Relaxed crystal structures

Sr4Cu3IrO12 (Im-3m), relaxed in r2SCAN:
{"group": "Im-3m", "cell": {"a": 7.752}, "sites": [["Ir", "2a", 0, 0, 0], ["Cu", "6b", 0, 0.5, 0.5], ["Sr", "8c", 0.25, 0.25, 0.25], ["O", "12e", 0.2472, 0, 0], ["O", "12d", 0.25, 0, 0.5]]}

La4Cu3RuO12 (P-1), relaxed in r2SCAN:
{"group": "P-1", "cell": {"a": 5.542, "b": 5.549, "c": 7.889, "alpha": 89.21, "beta": 89.91, "gamma": 91.02}, "sites": [["Ru", "1d", 0.5, 0, 0], ["Cu", "1c", 0, 0.5, 0], ["Cu", "1f", 0.5, 0, 0.5], ["Cu", "1g", 0, 0.5, 0.5], ["La", "2i", 0.9868, 0.0398, 0.2603], ["La", "2i", 0.5013, 0.5314, 0.262], ["O", "2i", 0.0686, 0.4884, 0.2457], ["O", "2i", 0.4113, 0.9789, 0.237], ["O", "2i", 0.6997, 0.2879, 0.0488], ["O", "2i", 0.7782, 0.8015, 0.0477], ["O", "2i", 0.7203, 0.274, 0.4635], ["O", "2i", 0.7723, 0.776, 0.4674]]}

La4Cu3IrO12 (P-1), relaxed in r2SCAN:
{"group": "P-1", "cell": {"a": 5.522, "b": 5.513, "c": 8.014, "alpha": 88.88, "beta": 90.05, "gamma": 91.05}, "sites": [["Ir", "1d", 0.5, 0, 0], ["Cu", "1c", 0, 0.5, 0], ["Cu", "1f", 0.5, 0, 0.5], ["Cu", "1g", 0, 0.5, 0.5], ["La", "2i", 0.9853, 0.0411, 0.2642], ["La", "2i", 0.4987, 0.5314, 0.265], ["O", "2i", 0.0681, 0.4901, 0.2455], ["O", "2i", 0.4071, 0.9867, 0.2377], ["O", "2i", 0.703, 0.2912, 0.0543], ["O", "2i", 0.7752, 0.8041, 0.0528], ["O", "2i", 0.7205, 0.2753, 0.4653], ["O", "2i", 0.7715, 0.7772, 0.4676]]}

La4Cu3RhO12 (P-1), relaxed in r2SCAN:
{"group": "P-1", "cell": {"a": 5.545, "b": 5.493, "c": 7.794, "alpha": 88.97, "beta": 89.94, "gamma": 90.21}, "sites": [["Rh", "1d", 0.5, 0, 0], ["Cu", "1c", 0, 0.5, 0], ["Cu", "1f", 0.5, 0, 0.5], ["Cu", "1g", 0, 0.5, 0.5], ["La", "2i", 0.992, 0.031, 0.2558], ["La", "2i", 0.5019, 0.5286, 0.2569], ["O", "2i", 0.0673, 0.4933, 0.2498], ["O", "2i", 0.4214, 0.9892, 0.2503], ["O", "2i", 0.7061, 0.2933, 0.0443], ["O", "2i", 0.7939, 0.7944, 0.0407], ["O", "2i", 0.7324, 0.2678, 0.4643], ["O", "2i", 0.7655, 0.7665, 0.4662]]}

Ac4Cu3IrO12 (P-1), relaxed in r2SCAN:
{"group": "P-1", "cell": {"a": 5.592, "b": 5.559, "c": 8.151, "alpha": 88.52, "beta": 90.12, "gamma": 90.87}, "sites": [["Ir", "1d", 0.5, 0, 0], ["Cu", "1c", 0, 0.5, 0], ["Cu", "1f", 0.5, 0, 0.5], ["Cu", "1g", 0, 0.5, 0.5], ["Ac", "2i", 0.995, 0.0134, 0.2645], ["Ac", "2i", 0.4958, 0.5095, 0.2647], ["O", "2i", 0.0365, 0.5066, 0.2471], ["O", "2i", 0.4481, 0.9872, 0.2398], ["O", "2i", 0.702, 0.2955, 0.0361], ["O", "2i", 0.7848, 0.8135, 0.0231], ["O", "2i", 0.7525, 0.2431, 0.4804], ["O", "2i", 0.7426, 0.7468, 0.4871]]}

Ac4Cu3IrO12 (C2/m), relaxed in r2SCAN:
{"group": "C2/m", "cell": {"a": 11.146, "b": 8.119, "c": 7.831, "beta": 134.62}, "sites": [["Cu", "2a", 0, 0, 0], ["Cu", "2b", 0, 0.5, 0], ["Cu", "2c", 0, 0, 0.5], ["Ac", "4e", 0.25, 0.25, 0], ["Ac", "4f", 0.25, 0.25, 0.5], ["Ir", "2d", 0, 0.5, 0.5], ["O", "4g", 0, 0.2522, 0], ["O", "4h", 0, 0.2564, 0.5], ["O", "4i", 0.0328, 0, 0.2828], ["O", "4i", 0.2524, 0, 0.2114], ["O", "4i", 0.2515, 0, 0.7823], ["O", "4i", 0.4575, 0, 0.6993]]}

Ac4Cu3IrO12 (C2/m), relaxed in r2SCAN:
{"group": "C2/m", "cell": {"a": 9.795, "b": 5.534, "c": 9.918, "beta": 110.05}, "sites": [["Cu", "2a", 0, 0, 0], ["Cu", "4i", 0.2528, 0, 0.749], ["Ac", "4i", 0.1176, 0, 0.3582], ["Ac", "4i", 0.3671, 0, 0.1063], ["Ir", "2d", 0, 0.5, 0.5], ["O", "4i", 0.1185, 0, 0.8551], ["O", "4i", 0.421, 0, 0.6634], ["O", "8j", 0.1313, 0.2443, 0.1165], ["O", "8j", 0.1435, 0.2497, 0.5957]]}

Ac4Cu3RhO12 (C2/m), relaxed in r2SCAN:
{"group": "C2/m", "cell": {"a": 9.674, "b": 5.565, "c": 9.721, "beta": 108.59}, "sites": [["Cu", "2a", 0, 0, 0], ["Cu", "4i", 0.2522, 0, 0.7506], ["Ac", "4i", 0.1203, 0, 0.3671], ["Ac", "4i", 0.3691, 0, 0.115], ["Rh", "2d", 0, 0.5, 0.5], ["O", "4i", 0.1124, 0, 0.8589], ["O", "4i", 0.4127, 0, 0.659], ["O", "8j", 0.132, 0.2475, 0.115], ["O", "8j", 0.1447, 0.2488, 0.6057]]}

Ac4Cu3IrO12 (P2/m), relaxed in r2SCAN:
{"group": "P2/m", "cell": {"a": 5.657, "b": 5.533, "c": 8.138, "beta": 90.22}, "sites": [["Ir", "1d", 0.5, 0, 0], ["Cu", "1b", 0, 0.5, 0], ["Cu", "1g", 0.5, 0, 0.5], ["Cu", "1f", 0, 0.5, 0.5], ["Ac", "2m", 0.9895, 0, 0.2644], ["Ac", "2n", 0.496, 0.5, 0.2645], ["O", "2n", 0.0507, 0.5, 0.2434], ["O", "2m", 0.4256, 0, 0.2373], ["O", "4o", 0.7385, 0.2455, 0.0469], ["O", "4o", 0.7468, 0.2486, 0.4781]]}

Ac4Cu3IrO12 (C2/m), relaxed in r2SCAN:
{"group": "C2/m", "cell": {"a": 11.06, "b": 8.31, "c": 5.504, "beta": 89.37}, "sites": [["Ir", "2a", 0, 0, 0], ["Cu", "2b", 0, 0.5, 0], ["Cu", "4i", 0.2505, 0, 0.5007], ["Ac", "4e", 0.25, 0.25, 0], ["Ac", "4h", 0, 0.2677, 0.5], ["O", "4g", 0, 0.2356, 0], ["O", "4f", 0.25, 0.25, 0.5], ["O", "4i", 0.1494, 0, 0.1951], ["O", "4i", 0.0974, 0, 0.7028], ["O", "4i", 0.3626, 0, 0.7784], ["O", "4i", 0.3922, 0, 0.275]]}
